Relaxed surfaces of Bi3O4F (I23)

Miller indices refer to the conventional cell with roughly a = 10.3 Å. A slab's termination, or an adsorbate's site, needn't be the most stable one. Unless it was free, the lattice is the bulk crystal's, which may come from another functional.

A (110) slab (24 Bi, 8 F and 32 O atoms), relaxed in r2SCAN:
64
Lattice="8.8839 0 0 -2.9613 8.3759 0 0 0 28.9674" pbc="T T F"
O -1.465 4.216 7.699
Bi -0.937 6.299 7.679
O 6.74 1.468 8.051
F 0.947 5.611 8.219
Bi -0.211 2.385 8.355
Bi 3.957 7.816 8.583
O -0.559 8.002 9.107
F 3.772 5.09 9.235
O 6.507 6.117 9.259
Bi 6.061 4.046 9.521
Bi 3.632 1.228 9.612
O 8.456 0.382 9.726
O 1.881 2.51 9.826
O 2.531 7.967 10.046
O -0.818 3.342 10.099
Bi 1.99 4.49 10.644
Bi -2.132 7.605 10.937
O 3.62 0.671 11.655
O 3.624 3.733 11.747
O 4.801 6.839 11.723
O 6.504 4.564 11.773
Bi 3.093 8.152 12.168
Bi -0.986 2.853 12.402
F 0.689 1.054 12.467
O 0.674 4.071 12.58
O 2.228 6.36 12.715
Bi 4.871 5.038 13.008
Bi 3.055 1.877 13.282
Bi 0.161 6.343 13.384
O 5.092 2.536 13.692
F 6.638 6.224 14.346
O 0.519 8.348 14.349
O 7.697 3.272 14.618
F 3.655 8.333 14.622
O 0.693 5.646 15.275
Bi 5.927 2.266 15.583
Bi 0.751 3.505 15.685
Bi 3.126 6.272 15.959
O 5.253 4.22 16.252
O 3.613 1.992 16.387
F 0.764 1.001 16.5
Bi 3.018 0.021 16.565
Bi 6.654 5.633 16.799
O 2.312 4.662 17.221
O 4.847 6.806 17.244
O 2.135 7.653 17.194
O -0.574 3.637 17.312
Bi 7.88 0.524 18.031
Bi 3.57 3.373 18.324
O 3.423 0.342 18.868
O 6.668 5.042 18.921
O 1.739 2.61 19.142
O -2.458 8.1 19.241
Bi -0.053 3.833 19.356
Bi 1.794 7.063 19.446
F 3.541 5.253 19.732
O 3.598 8.174 19.708
O 7.731 2.14 19.861
Bi 6.05 6.336 20.384
Bi 2.319 0.596 20.613
F 4.975 2.763 20.748
O -0.863 6.844 20.917
O 4.463 0.024 21.269
Bi 6.252 1.216 21.288

A (301) slab (48 Bi, 16 F and 64 O atoms), relaxed in r2SCAN with the first 42 atoms held:
128
Lattice="10.2583 0 0 5.1291 16.2198 0 0 0 27.368" pbc="T T F"
Bi 4.942 0.49 11.362
O 10.172 3.752 11.592
Bi 10.445 5.812 11.618
O 7.6 7.598 11.702
O 2.658 7.762 11.757
O 7.787 1.97 12.367
O 2.471 2.134 12.422
Bi 5.316 3.92 12.506
O 5.043 5.98 12.532
O 1.965 5.245 12.82
Bi 10.072 9.242 12.762
O 8.899 15.525 12.821
F 6.453 11.301 12.899
Bi 13.58 16.151 12.924
O 11.618 15.47 12.985
O 13.422 10.49 13.305
Bi 6.937 16.033 13.278
O 5.216 8.559 13.392
Bi 3.285 6.882 13.532
F 8.934 5.651 13.631
Bi 6.974 7.237 13.65
Bi 12.103 12.227 13.718
F 14.064 13.813 13.737
Bi 8.414 12.581 13.836
O 10.345 10.905 13.976
Bi 1.808 3.431 14.09
O 8.293 8.973 14.063
Bi 8.451 3.313 14.444
O 6.488 3.993 14.383
O 3.77 3.939 14.547
F 11.582 8.163 14.469
O 7.094 14.219 14.547
Bi 4.942 10.222 14.606
O 10.172 13.484 14.836
O 2.471 1.11 14.946
Bi 10.445 15.544 14.862
O 7.787 1.274 15.001
O 7.787 11.702 15.611
O 12.729 11.866 15.666
Bi 5.316 13.652 15.75
O 5.043 15.712 15.776
Bi 4.942 2.754 16.006
F 7.404 10.411 6.906
Bi 7.088 0.486 7.427
O 2.62 5.792 7.414
Bi 6.03 8.638 7.445
Bi 12.919 9.175 7.424
O 4.89 10.404 7.742
F 5.635 6.063 7.825
Bi 6.045 12.156 7.799
Bi 10.82 6.069 7.982
O 12.261 14.758 8.019
Bi 3.204 0.019 8.131
O 1.339 0.767 8.125
O 11.207 8.113 8.181
O 8.786 1.041 8.305
O 7.725 14.276 8.562
O 4.03 8.145 8.667
O 12.367 10.578 8.8
F 5.935 1.295 9.011
F 4.463 12.994 8.994
Bi 3.697 5.982 9.147
O 7.148 8.58 9.164
Bi 10.282 10.388 9.373
O 10.133 12.47 9.385
Bi 15.22 15.863 9.393
O 7.066 11.67 9.562
O 9.054 5.817 9.662
O 11.738 5.605 9.832
Bi 12.135 13.908 9.911
O 3.172 0.703 10.133
Bi 7.086 6.243 10.098
O 10.265 14.964 10.235
F 4.063 3.705 10.25
Bi 8.418 13.395 10.323
Bi 1.835 2.514 10.458
Bi 8.508 2.819 10.607
O 10.324 1.229 10.775
O 13.295 15.566 10.785
Bi 6.82 9.9 10.914
Bi 3.183 9.727 11.231
F 6.448 14.773 11.209
O 8.791 10.363 11.338
O 11.436 10.364 11.252
O 7.14 4.458 11.398
O 3.662 9.101 16.03
O 12.269 15.006 15.97
O 6.307 9.1 16.116
Bi 8.312 9.737 16.137
F 11.578 4.69 16.159
Bi 11.949 9.564 16.454
O 10.324 2.015 16.593
O 8.166 3.897 16.583
Bi 8.508 0.424 16.761
Bi 1.835 0.73 16.91
Bi 3.289 6.069 17.045
O 5.136 4.499 17.133
F 9.192 15.759 17.118
O 3.172 2.541 17.235
Bi 12.215 13.221 17.27
Bi 7.006 5.556 17.457
O 6.609 13.859 17.536
O 14.183 13.647 17.706
O 12.195 7.794 17.806
Bi 10.091 3.601 17.975
O 5.004 6.994 17.983
Bi 5.153 9.076 17.995
O 12.277 10.884 18.204
Bi 8.826 13.482 18.221
F 5.935 1.949 18.357
F 9.592 6.469 18.374
O 7.238 8.886 18.568
O 9.159 11.318 18.701
O 2.596 5.188 18.806
O 8.786 2.203 19.063
O 1.339 2.477 19.243
Bi 3.204 3.225 19.237
O 6.078 11.351 19.187
O 7.132 4.706 19.349
Bi 5.691 13.395 19.386
F 10.764 13.401 19.543
Bi 11.174 7.308 19.569
O 10.019 9.059 19.626
Bi 7.088 2.758 19.941
Bi 7.79 10.288 19.944
Bi 11.159 10.826 19.923
O 7.749 13.672 19.954
F 12.534 9.053 20.462

A (111) slab (48 Bi, 16 F and 64 O atoms), relaxed in r2SCAN with the first 58 atoms held:
128
Lattice="14.5074 0 0 7.2537 12.5638 0 0 0 25.2428" pbc="T T F"
Bi 15.918 5.032 10.365
Bi 10.907 8.826 10.365
Bi 16.698 11.269 10.365
O 15.293 2.554 10.526
O 9.072 10.606 10.526
O 19.157 11.968 10.526
O 12.689 4.177 10.734
O 19.053 8.9 10.734
O 11.781 12.05 10.734
Bi 8.298 2.261 11.412
Bi 5.063 4.247 11.412
Bi 8.4 6.056 11.412
Bi 13.463 2.231 11.455
Bi 20.351 10.544 11.455
Bi 9.708 12.353 11.455
O 7.254 4.188 11.768
F 0 0 11.994
O 6.468 1.493 12.026
O 17.112 4.631 12.017
O 9.98 4.855 12.026
O 5.313 6.216 12.026
O 9.962 7.993 12.017
O 16.448 12.504 12.017
Bi 12.053 5.635 12.071
F 14.507 6.214 12.09
Bi 18.108 7.62 12.071
F 12.635 9.457 12.09
F 16.38 9.457 12.09
Bi 13.361 11.872 12.071
O 14.507 3.209 13.153
O 10.033 10.959 13.153
O 18.982 10.959 13.153
Bi 10.907 0.45 13.327
Bi 2.191 2.893 13.327
Bi 8.664 9.22 13.327
O 9.072 2.23 13.487
O 4.649 3.592 13.487
O 8.04 6.742 13.487
O 4.545 0.524 13.695
O 11.781 3.674 13.695
O 5.435 8.365 13.695
Bi 5.843 2.168 14.416
Bi 9.708 3.977 14.416
Bi 6.209 6.419 14.416
Bi 15.552 6.449 14.374
Bi 12.317 8.435 14.374
Bi 15.654 10.244 14.374
O 14.507 8.376 14.729
Bi 13.361 3.496 15.032
O 16.448 4.128 14.979
F 7.254 4.188 14.955
O 13.721 5.681 14.987
O 9.858 8.819 14.979
O 17.234 9.043 14.987
Bi 19.307 9.823 15.032
O 12.567 10.404 14.987
Bi 10.855 11.808 15.032
O 17.216 12.181 14.979
O 10.497 2.052 7.214
O 3.783 2.447 7.214
O 7.481 8.065 7.214
Bi 8.663 0.9 7.501
Bi 3.702 4.611 7.501
Bi 9.396 7.052 7.501
O 5.678 0.04 7.703
O 11.634 4.897 7.703
O 4.45 7.627 7.703
O 16.417 5.999 7.782
O 11.495 7.91 7.782
O 15.611 11.218 7.782
Bi 12.852 6.493 8.399
Bi 16.966 7.884 8.399
Bi 13.704 10.751 8.399
Bi 12.253 0.108 8.507
Bi 1.221 1.898 8.507
Bi 8.287 10.558 8.507
O 0 0 8.669
Bi 4.704 1.45 8.833
Bi 10.9 3.348 8.833
Bi 6.158 7.765 8.833
F 7.536 2.157 8.93
F 5.354 4.958 8.93
F 8.871 5.448 8.93
F 14.507 8.376 8.936
O 9.827 0.501 9.225
O 2.683 0.577 9.153
O 12.666 2.035 9.153
O 2.774 3.803 9.225
O 9.16 8.26 9.225
O 6.412 9.952 9.153
O 11.77 6.773 10.264
O 17.264 6.807 10.264
O 14.488 11.548 10.264
F 12.656 0.86 15.255
F 1.67 1.174 15.255
F 7.435 10.53 15.255
O 4.568 2.589 16.146
O 9.982 2.662 16.146
O 7.211 7.314 16.146
Bi 8.749 0.848 16.514
Bi 3.614 4.563 16.514
O 16.133 6.601 16.497
Bi 9.398 7.153 16.514
O 12.157 7.856 16.497
O 15.232 10.671 16.497
O 11.949 4.712 16.774
O 18.959 7.992 16.774
O 12.614 12.423 16.774
Bi 13.375 6.306 17.137
Bi 16.866 8.43 17.137
Bi 13.282 10.391 17.137
Bi 12.323 0.182 17.324
Bi 1.25 1.8 17.324
Bi 8.188 10.581 17.324
O 0 0 17.752
O 2.806 0.548 17.777
O 12.63 2.156 17.777
O 6.326 9.86 17.777
F 7.171 1.837 17.881
F 9.332 5.292 17.881
F 5.259 5.436 17.881
O 10.164 0.757 17.989
Bi 4.717 1.537 17.992
Bi 10.818 3.317 17.992
O 2.827 3.383 17.989
Bi 6.226 7.71 17.992
O 8.77 8.424 17.989
F 14.507 8.376 18.072

A (100) slab (24 Bi, 8 F and 32 O atoms), relaxed in r2SCAN with the first 28 atoms held:
64
Lattice="10.2583 0 0 0 10.2583 0 0 0 24.891" pbc="T T F"
O 8.293 1.965 10.481
O 1.965 8.293 10.481
Bi 6.974 0.187 10.638
Bi 4.942 3.321 10.601
Bi 5.316 6.937 10.601
Bi 3.285 10.072 10.638
F 1.324 1.324 11.122
O 7.787 5.043 11.086
O 2.471 5.216 11.086
F 8.934 8.934 11.122
Bi 8.451 3.285 12.259
Bi 1.808 6.974 12.259
O 3.77 2.658 12.359
O 6.488 7.6 12.359
O 6.488 2.658 12.532
O 3.77 7.6 12.532
Bi 1.808 3.285 12.632
Bi 8.451 6.974 12.632
F 8.934 1.324 13.769
O 2.471 5.043 13.805
O 7.787 5.216 13.805
F 1.324 8.934 13.769
Bi 3.285 0.187 14.253
Bi 5.316 3.321 14.29
Bi 4.942 6.937 14.29
Bi 6.974 10.072 14.253
O 1.965 1.965 14.41
O 8.293 8.293 14.41
O 1.131 2.493 7.506
O 9.127 7.765 7.506
Bi 3.071 1.893 7.617
Bi 7.187 8.365 7.617
O 2.51 0.245 8.748
O 7.748 10.013 8.748
F 6.432 4.065 8.779
F 3.827 6.194 8.779
Bi 1.856 5.035 9.116
Bi 8.402 5.224 9.116
Bi 0.002 1.773 9.305
O 3.164 3.211 9.268
O 7.094 7.048 9.268
Bi 10.256 8.485 9.305
O 0.104 3.746 9.891
O 10.154 6.512 9.891
O 5.204 1.347 9.985
O 5.055 8.911 9.985
O 5.055 1.347 14.906
O 5.204 8.911 14.906
O 10.154 3.746 15
O 0.104 6.512 15
Bi 10.256 1.773 15.586
O 7.094 3.211 15.623
O 3.164 7.048 15.623
Bi 0.002 8.485 15.586
Bi 8.402 5.035 15.775
Bi 1.856 5.224 15.775
O 7.748 0.245 16.143
F 3.827 4.065 16.112
F 6.432 6.194 16.112
O 2.51 10.013 16.143
Bi 7.187 1.893 17.274
Bi 3.071 8.365 17.274
O 9.127 2.493 17.385
O 1.131 7.765 17.385

A (110) slab (24 Bi, 8 F and 32 O atoms), relaxed in r2SCAN:
64
Lattice="8.8839 0 0 -2.9613 8.3759 0 0 0 29.0195" pbc="T T F"
Bi 8.134 0.922 7.426
O 1.052 2.186 7.603
O 6.998 4.703 8.141
O -2.357 7.915 8.154
O 3.795 0.462 8.253
Bi 0.119 4.019 8.524
F 3.939 5.535 8.592
Bi 2.066 7.146 8.691
O 6.61 0.083 8.86
O 7.927 2.286 9.138
Bi 2.058 0.787 9.252
Bi 6.048 5.983 9.442
Bi 5.815 2.279 9.866
O -0.781 6.908 10.058
F 0.615 4.163 10.666
O 1.896 7.325 10.806
O 6.296 4.169 10.895
F 3.682 2.035 11.051
O 6.568 1.461 11.658
Bi 0.058 6.501 11.909
Bi 3.729 7.669 11.999
Bi 0.1 2.099 12.295
O 2.379 0.009 12.734
F 3.711 5.241 12.738
O 6.681 6.224 12.847
Bi 6.027 4.25 13.024
Bi 3.715 1.466 13.388
O -0.781 3.608 13.408
O 2.348 7.82 13.549
O 8.293 0.503 13.607
O 1.81 2.574 13.655
Bi 1.982 4.629 14.43
Bi -2.218 7.599 14.589
O 3.633 3.798 15.412
O 4.784 6.753 15.365
O 3.629 0.632 15.471
O 6.623 4.654 15.612
Bi 3.106 8.179 15.632
Bi -0.963 2.911 15.995
O 0.68 4.186 16.173
F 0.743 1.058 16.282
O 2.177 6.434 16.285
Bi 4.907 4.982 16.724
Bi 3.026 1.885 17.021
Bi 0.187 6.409 17.111
O 5.11 2.492 17.362
F 3.653 8.338 17.968
O 7.754 3.138 18.124
O 3.313 0.041 18.213
F 6.681 6.156 18.353
O 0.85 5.755 18.961
Bi 6.133 2.054 19.154
Bi 0.663 3.508 19.578
Bi 3.017 6.391 19.768
O 5.436 4.048 19.881
O 3.798 2.072 20.159
Bi 3.087 0.142 20.329
F 0.944 1.371 20.428
Bi 6.71 5.64 20.496
O 2.132 7.92 20.767
O -0.86 3.977 20.879
O 2.325 4.604 20.866
O 4.672 5.909 21.416
Bi 4.081 3.789 21.593

A (211) slab (36 Bi, 12 F and 48 O atoms), relaxed in r2SCAN with the first 36 atoms held:
96
Lattice="8.8839 0 0 0 14.5074 0 0 0 27.5588" pbc="T T F"
O 3.661 6.468 11.418
Bi 0.087 1.146 11.792
F 0.764 7.254 11.951
O 0.7 12.567 11.953
Bi 6.052 5.843 12.093
Bi 3.048 8.298 12.186
O 5.123 9.072 12.155
Bi 3.09 13.463 12.156
O 2.161 0.786 12.479
O 7.749 4.475 12.508
O 7.749 10.033 12.508
Bi 4.962 2.191 12.818
O 4.788 0 13.134
Bi 0.745 10.855 13.357
Bi 6.668 13.361 13.421
O 5.123 4.649 13.517
O 5.331 11.781 13.599
O 0.692 2.708 13.729
Bi 6.052 9.708 13.901
O 6.614 1.941 14.053
O 3.403 7.254 14.113
F 6.591 7.254 14.113
O 2.369 12.689 14.102
Bi 3.048 5.063 14.172
O 3.653 2.605 14.556
Bi 7.923 3.653 14.563
O 8.292 11.799 14.637
O 3.661 9.98 14.779
Bi 2.001 1.41 14.957
F 0.764 5.381 15.194
F 0.764 9.126 15.194
Bi 3.706 12.053 15.56
O 6.623 13.721 15.606
Bi 3.048 8.4 15.98
F 3.726 0 16.139
O 3.661 5.313 16.141
O 1.146 13.489 7.299
Bi 0.31 0.72 7.929
O 2.073 1.787 7.883
Bi 3.2 13.098 8.023
Bi 0.298 6.328 8.067
O 4.175 11.146 8.238
O 4.815 2.85 8.316
O 8.26 8.063 8.417
Bi 2.175 9.781 8.679
O 2.029 7.257 8.804
Bi 6.583 3.364 9.224
Bi 3.779 6.167 9.311
O 2.432 4.577 9.389
O 2.077 11.973 9.426
Bi 3.096 2.5 9.52
O 6.782 10.178 9.587
O 8.358 5.455 9.828
F 3.692 14.363 9.776
O 0.413 0.013 9.924
O 3.651 9.079 9.981
Bi 8.838 12.218 10.03
O 0.726 9.93 10.33
Bi 4.998 10.834 10.287
O 5.421 4.48 10.504
Bi 7.906 8.67 10.547
F 6.579 1.767 10.644
O 0.555 2.762 10.58
F 6.633 12.862 11.015
Bi 0.732 4.789 11.362
O 8.094 1.868 16.345
Bi 6.11 6.098 16.254
Bi 0.016 13.052 16.327
Bi 6.002 1.034 16.463
O 1.796 2.872 16.542
O 1.825 11.687 16.696
O 5.095 7.847 16.85
Bi 7.97 9.421 16.982
O 7.759 7.18 17.063
Bi 0.826 6.156 17.399
Bi 3.515 3.765 17.641
O 8.112 11.743 17.7
O 8.313 4.648 17.941
O 3.566 9.713 17.971
Bi 0.178 2.353 18.134
O 0.797 9.045 18.054
O 5.433 5.132 18.159
O 6.201 14.373 18.237
Bi 5.939 12.108 18.447
F 0.119 0.102 18.451
O 2.149 4.877 18.65
O 6.533 9.723 18.701
Bi 1.921 10.848 18.651
O 6.979 2.508 18.98
Bi 5.068 8.346 18.973
F 3.658 12.336 18.975
Bi 6.872 4.594 19.534
F 6.769 6.971 19.729
Bi 6.817 0.309 20.204
O 6.481 12.71 20.308
F 4.943 0.962 20.713

A (332) slab (60 Bi, 20 F and 80 O atoms), relaxed in r2SCAN with the first 64 atoms held:
160
Lattice="14.5074 0 0 0 17.0115 0 0 0 26.2392" pbc="T T F"
F 0 1.147 11.044
O 9.194 1.092 11.078
Bi 6.107 0.479 11.24
O 8.04 8.046 11.341
O 5.435 9.681 11.263
O 0 4.509 11.626
Bi 1.146 11.649 11.604
F 5.381 15.116 11.68
F 9.126 15.116 11.68
Bi 2.191 4.228 11.853
O 4.649 4.944 11.889
Bi 12.317 9.867 11.919
O 2.708 13.661 11.863
Bi 10.855 13.304 11.98
O 9.072 3.604 12.126
O 11.781 5.062 12.08
F 7.254 11.923 12.244
O 12.567 11.914 12.18
Bi 10.907 1.823 12.278
Bi 1.044 7.912 12.265
Bi 6.209 7.89 12.312
O 0 9.871 12.279
Bi 4.799 11.349 12.326
O 9.858 10.351 12.448
O 2.727 10.573 12.417
O 2.779 16.781 12.464
O 11.729 16.781 12.464
O 4.545 1.96 12.628
Bi 9.708 5.485 12.737
Bi 1.41 15.098 12.938
O 13.721 7.263 13.003
Bi 5.843 3.704 13.052
F 7.254 5.787 13.231
O 1.941 5.732 13.265
Bi 13.361 5.119 13.427
O 0.786 12.685 13.528
O 12.689 14.32 13.45
O 7.254 9.148 13.813
Bi 8.4 16.288 13.791
F 1.872 2.744 13.867
F 12.635 2.744 13.867
O 9.962 1.289 14.05
Bi 9.444 8.868 14.04
O 11.903 9.584 14.076
Bi 5.063 14.507 14.106
Bi 3.601 0.932 14.167
O 1.819 8.243 14.313
O 4.527 9.701 14.267
F 0 16.562 14.431
O 5.313 16.553 14.367
Bi 3.653 6.462 14.465
Bi 13.463 12.53 14.499
Bi 8.298 12.552 14.452
O 7.254 14.511 14.466
Bi 12.053 15.989 14.513
O 2.605 14.991 14.635
O 9.98 15.212 14.604
O 4.475 4.409 14.651
O 10.033 4.409 14.651
O 11.799 6.599 14.815
Bi 2.455 10.124 14.924
Bi 8.664 2.726 15.125
Bi 13.097 8.343 15.239
O 6.468 11.902 15.19
O 14.492 0.068 6.643
O 0.181 12.758 7.11
Bi 0.75 2.153 7.183
Bi 12.543 0.022 7.553
O 11.705 12.725 7.636
O 4.092 12.823 7.647
Bi 2.081 11.823 7.662
O 9.309 10.87 7.89
Bi 1.289 15.715 7.855
O 13.283 1.975 7.957
Bi 11.022 9.518 8.029
O 2.825 7.325 8.109
O 1.964 0.791 8.202
O 10.831 7.288 8.178
O 4.35 9.846 8.205
Bi 9.671 12.853 8.3
Bi 5.527 11.58 8.471
O 13.722 15.368 8.547
Bi 1.318 6.016 8.612
Bi 13.413 12.996 8.718
O 12.808 4.964 8.949
O 0.845 3.376 9.02
O 1.854 13.217 9.203
F 7.577 12.804 9.348
Bi 8.627 7.201 9.415
F 12.6 10.323 9.381
F 1.607 10.404 9.388
O 11.915 0.23 9.638
Bi 3.569 8.622 9.633
O 7.305 16.845 9.572
Bi 5.071 5.245 9.797
F 0.163 7.396 9.793
O 10.004 9.058 9.84
Bi 11.934 6.543 9.896
Bi 9.262 16.416 9.873
O 4.516 0.388 9.971
Bi 13.487 3.224 10.002
O 7.237 5.248 10.002
O 5.299 7.266 10.031
Bi 3.621 14.18 10.018
O 1.804 15.893 9.995
Bi 8.293 3.378 10.143
O 2.515 5.672 10.275
O 9.897 5.81 10.338
O 4.549 12.133 10.308
O 10.106 12.139 10.292
Bi 2.513 0.847 10.456
O 11.702 14.441 10.487
Bi 8.611 10.538 10.747
O 6.487 2.704 10.894
Bi 13.103 16.062 10.882
F 14.502 10.405 15.39
O 9.154 10.47 15.362
Bi 6.093 9.503 15.609
O 7.954 0.112 15.74
F 5.605 7.328 15.678
O 5.424 1.877 15.807
Bi 12.117 2.167 16.041
Bi 1.227 3.867 15.981
O 14.484 13.868 15.974
F 9.397 7.627 16.214
Bi 10.65 5.699 16.335
O 2.786 5.926 16.297
O 4.77 14.228 16.284
F 7.235 4.017 16.445
Bi 2.183 13.824 16.39
Bi 0.83 0.231 16.455
O 8.972 13.076 16.496
O 11.688 14.555 16.521
Bi 6.028 16.899 16.479
O 10.058 2.514 16.647
Bi 4.808 3.717 16.648
O 14.423 2.259 16.7
O 2.841 2.84 16.729
O 12.415 4.164 16.653
O 3.048 8.935 16.668
Bi 10.852 11.204 16.668
O 11.797 9.191 16.811
Bi 9.564 15.01 16.828
O 13.507 16.609 17.087
O 4.641 11.171 17.173
Bi 6.002 12.734 17.155
Bi 1.495 7.342 17.283
O 1.644 15.405 17.551
F 12.759 12.303 17.719
Bi 13.425 14.475 17.72
F 7.271 15.182 17.65
O 0.609 5.185 17.769
O 12.335 6.607 17.861
O 10.084 10.493 18.419
F 1.88 10.959 18.382
Bi 13.226 4.885 18.506
Bi 10.91 8.546 18.622
Bi 3.492 9.704 18.585
O 2.486 7.805 18.999
F 12.47 9.094 19.797

A (411) slab (60 Bi, 20 F and 80 O atoms), relaxed in r2SCAN with the first 78 atoms held:
160
Lattice="14.5074 0 0 -7.2537 15.3874 0 0 0 28.6917" pbc="T T F"
Bi 1.146 2.705 11.453
O 0 7.094 11.605
O -2.708 12.68 11.588
F 7.254 2.096 11.79
O 12.567 2.158 11.775
O 4.475 4.074 11.81
O 10.033 4.074 11.81
O -1.819 9.685 11.879
O 4.649 6.876 12.065
Bi 5.063 9.051 12.131
O -0.786 14.55 12.066
O -2.727 6.699 12.201
O 7.254 8.693 12.171
Bi -1.146 5.364 12.393
F -5.381 11.527 12.493
F 5.381 11.527 12.493
Bi 1.41 10.272 12.601
Bi 1.044 15.35 12.638
Bi 6.209 15.301 12.621
O 0.786 0.895 12.678
Bi 9.708 6.087 12.688
O 2.605 8.574 12.665
O 9.98 8.626 12.882
O 1.941 5.587 12.987
F 7.254 5.626 13.038
Bi 10.855 2.497 13.138
O 1.819 13.345 13.173
Bi -1.41 12.434 13.366
O 2.708 2.65 13.482
Bi -2.455 8.796 13.646
Bi 3.653 4.466 13.834
Bi -5.063 13.68 13.767
Bi 8.4 9.544 13.871
O 11.799 4.132 14.006
O 7.254 13.933 14.023
F 0 8.934 14.208
O 5.313 8.997 14.193
O -2.779 10.913 14.228
O 2.779 10.913 14.228
O 12.689 1.137 14.297
Bi 5.063 0.503 14.549
O -0.786 6.002 14.484
O -2.605 13.715 14.483
O 7.254 0.145 14.589
O 4.527 13.538 14.619
Bi 6.107 12.203 14.811
F 5.381 2.978 14.911
F 9.126 2.978 14.911
Bi 1.41 1.724 15.019
Bi 6.209 6.752 15.039
O 2.605 0.025 15.083
Bi 1.044 6.801 15.056
O 8.04 7.734 15.096
Bi 2.455 12.926 15.106
O 9.98 0.078 15.3
O -5.313 12.426 15.405
F 0 12.465 15.456
O 1.819 4.796 15.591
Bi 3.601 9.336 15.556
Bi -1.41 3.885 15.783
O 9.962 9.488 15.9
Bi 12.053 0.247 16.064
Bi 9.444 5.131 16.185
Bi 8.4 0.995 16.289
Bi -3.601 11.305 16.252
O 7.254 5.384 16.441
O 4.545 10.971 16.424
F 0 0.386 16.626
O 5.313 0.448 16.61
O 2.779 2.365 16.646
O 11.729 2.365 16.646
O 5.435 7.975 16.715
O 11.903 5.167 16.901
O 6.468 12.841 16.902
O 4.527 4.989 17.037
O 0 6.983 17.007
Bi -2.191 7.341 16.966
Bi 6.107 3.654 17.229
O 13.492 0.505 7.416
Bi 0.752 1.454 7.789
Bi 6.44 1.689 7.939
O 8.218 2.641 8.175
O -5.553 15.084 8.287
Bi 5.852 14.125 8.685
O 7.267 0.144 9.097
O 3.864 13.27 9.117
Bi 2.561 15.251 9.06
O 5.63 2.81 9.5
O -4.555 12.544 9.492
O 11.988 0.196 9.749
O -0.04 1.929 9.707
Bi 12.304 2.4 9.737
O -2.697 15.172 9.712
O 6.299 7.435 9.82
Bi -1.049 13.932 10.029
Bi -4.755 14.598 10.121
F -1.609 4.602 10.156
Bi 8.079 8.281 10.244
Bi 8.496 3.242 10.286
F 1.64 4.748 10.297
Bi -0.943 8.482 10.336
O 9.856 1.677 10.377
O 2.702 1.823 10.386
O 0.773 9.453 10.46
F 7.091 14.08 10.547
O 1.79 14.188 10.68
O 8.865 6.462 10.807
Bi -3.902 11.179 10.856
Bi 5.993 5.619 11.113
Bi 4.681 2 11.174
O 2.812 11.089 11.198
Bi 2.193 6.837 11.318
Bi 3.553 12.936 11.352
Bi -6.173 13.769 17.343
F 1.732 9.703 17.429
Bi 2.372 4.291 17.529
O 9.863 6.851 17.478
Bi 8.551 8.461 17.474
F 0.149 3.621 17.635
Bi -1.109 13.483 17.553
O 9.227 3.777 17.732
O 2.703 7.018 17.655
O 0.672 14.637 17.678
Bi 3.807 0.945 18.117
F -1.768 10.21 18.17
Bi 5.868 10.786 18.192
O -5.091 11.972 18.177
O 9.766 1.049 18.377
Bi 4.755 7.052 18.479
Bi 10.917 2.799 18.579
O 4.791 2.632 18.693
Bi 1.194 7.994 18.684
Bi 2.262 12.005 18.68
O 0.03 12.306 18.9
O -1.989 7.383 19.01
F 7.184 7.424 19.007
O 4.565 9.209 19.047
O 9.871 9.168 19.025
O -1.968 14.765 19.135
O 7.413 14.428 19.205
O 4.588 11.952 19.331
Bi 5.18 14.185 19.675
Bi 1.183 15.258 19.7
F 12.215 1.089 19.863
O 2.565 13.772 19.906
Bi -1.138 10.705 20.141
F 7.347 11.187 20.075
Bi -3.603 7.813 20.243
O 1.977 10.6 20.181
Bi -4.924 11.307 20.162
O -2.646 12.17 20.162
O 2.665 7.765 20.391
F 3.17 0.526 20.517
Bi 3.594 9.501 20.904
O -2.683 9.455 21.028
Bi -2.626 14.141 21.028
O -4.995 13.368 21.055
Bi -6.46 14.847 21.166
F -0.38 14.057 21.295
O 6.121 13.987 21.499
